Relaxed structures: Zn0.125Cd0.875Te/Hg0.3125Mg0.6875S0.375Te0.625 on Zn0.25Cd0.75Te(001)

Each layer is strained to the substrate's lattice, and an alloy is one quasirandom cell.

Bulk Hg0.3125Mg0.6875S0.375Te0.625, strained in its (001) plane (5 Hg, 11 Mg, 6 S and 10 Te atoms), relaxed in r2SCAN+rVV10:
32
Lattice="9.0764 0 0 0 9.0764 0 0 0 11.6339" pbc="T T T"
Mg 4.314 0.227 0.803
Mg 4.328 4.325 0.803
Mg 0.23 4.537 1.022
Mg 0.237 0.012 1.067
Te 6.744 0.095 2.213
Te 6.756 4.45 2.206
S 2.357 0.147 2.29
S 2.348 4.395 2.273
Mg 2.322 2.271 3.622
Hg 2.419 6.778 3.598
Mg 6.523 6.806 3.57
Mg 6.809 2.279 3.905
S 0.069 2.239 4.815
S 4.509 2.212 4.887
Te 9.031 6.845 4.887
S 4.555 6.824 4.995
Mg 4.562 0.009 6.032
Hg 0.036 4.37 6.249
Hg 4.6 4.412 6.367
Hg 9.075 0.19 6.475
Te 2.425 0.025 7.826
Te 6.666 0.073 7.914
Te 2.296 4.551 7.901
Te 6.854 4.47 7.995
Mg 2.273 6.863 9.439
Hg 2.339 2.256 9.525
Mg 6.785 6.84 9.505
Mg 6.577 2.243 9.706
S 4.505 2.276 11.056
Te 9.074 2.257 11.063
Te 0.047 6.828 11.058
Te 4.482 6.815 11.078

A superlattice of the two layers (20 Cd, 6 Hg, 18 Mg, 11 S, 37 Te and 4 Zn atoms), relaxed in r2SCAN:
96
Lattice="9.0764 0 0 0 9.0764 0 0 0 37.1394" pbc="T T T"
Cd 4.546 0.059 0.632
Cd 4.55 4.475 0.602
Zn 0.04 0.23 0.713
Cd 0.031 4.348 0.711
Te 2.21 0.054 2.228
Te 6.908 0.148 2.258
Te 6.798 4.415 2.345
Te 2.319 4.524 2.311
Zn 6.819 2.258 3.926
Cd 6.84 6.843 3.856
Cd 2.264 6.853 3.906
Cd 2.309 2.26 3.991
Te 4.68 2.268 5.529
Te 8.982 2.279 5.501
Te 0.001 6.815 5.581
Te 4.563 6.821 5.553
Cd 9.07 0.033 7.24
Cd 9.072 4.522 7.25
Cd 4.563 0.013 7.252
Cd 4.567 4.538 7.26
Te 2.273 0.014 8.918
Te 6.821 0.005 8.936
Te 2.268 4.542 8.944
Te 6.831 4.547 8.965
Cd 6.838 2.259 10.64
Cd 6.835 6.83 10.646
Cd 2.245 2.262 10.652
Cd 2.244 6.832 10.662
Te 4.553 2.276 12.287
Te 4.558 6.811 12.306
Te 9.067 2.176 12.379
Te 9.056 6.922 12.394
Cd 4.6 0.017 13.996
Zn 9.038 0.021 13.974
Cd 4.605 4.531 13.995
Cd 9.024 4.543 13.966
Te 2.167 9.068 15.456
Te 6.927 0.085 15.644
Te 2.267 4.558 15.557
Te 6.825 4.462 15.754
Cd 2.225 2.243 17.16
Cd 2.244 6.844 17.203
Zn 6.852 2.246 17.268
Cd 6.835 6.843 17.352
Te 4.589 2.24 18.719
Te 9.027 2.263 18.839
Te 4.472 6.825 18.935
Te 0.072 6.816 18.999
Mg 4.329 4.448 20.432
Mg 4.326 0.084 20.48
Mg 0.206 4.491 20.545
Mg 0.21 0.05 20.563
Te 6.772 0.059 21.87
S 2.299 0.153 21.887
S 2.308 4.389 21.87
Te 6.764 4.464 21.851
Mg 2.292 2.271 23.25
Hg 2.371 6.777 23.253
Mg 6.541 6.79 23.281
Mg 6.794 2.27 23.534
S 0.048 2.234 24.52
S 4.487 2.198 24.559
Te 9.026 6.832 24.634
S 4.529 6.842 24.664
Mg 4.533 0.015 25.762
Hg 0.014 4.346 25.991
Hg 4.572 4.393 26.071
Hg 9.06 0.193 26.21
Te 2.411 0.017 27.599
Te 6.644 0.071 27.671
Te 2.287 4.535 27.655
Te 6.818 4.469 27.74
Mg 2.289 6.842 29.218
Hg 2.337 2.253 29.314
Mg 6.78 6.837 29.274
Mg 6.547 2.247 29.472
Te 0.047 6.804 30.839
S 4.507 2.276 30.889
Te 9.053 2.256 30.856
Te 4.488 6.788 30.891
Mg 4.324 0.212 32.263
Mg 4.341 4.312 32.314
Mg 0.229 4.524 32.47
Mg 0.224 9.072 32.476
S 2.337 0.133 33.734
Te 6.749 0.067 33.686
S 2.324 4.384 33.776
Te 6.786 4.45 33.756
Mg 2.285 2.23 35.117
Hg 2.375 6.801 35.106
Mg 6.571 6.82 35.134
Mg 6.828 2.222 35.408
S 0.074 2.142 36.447
S 4.495 2.258 36.369
S 4.552 6.81 36.508
Te 9.041 6.923 36.53
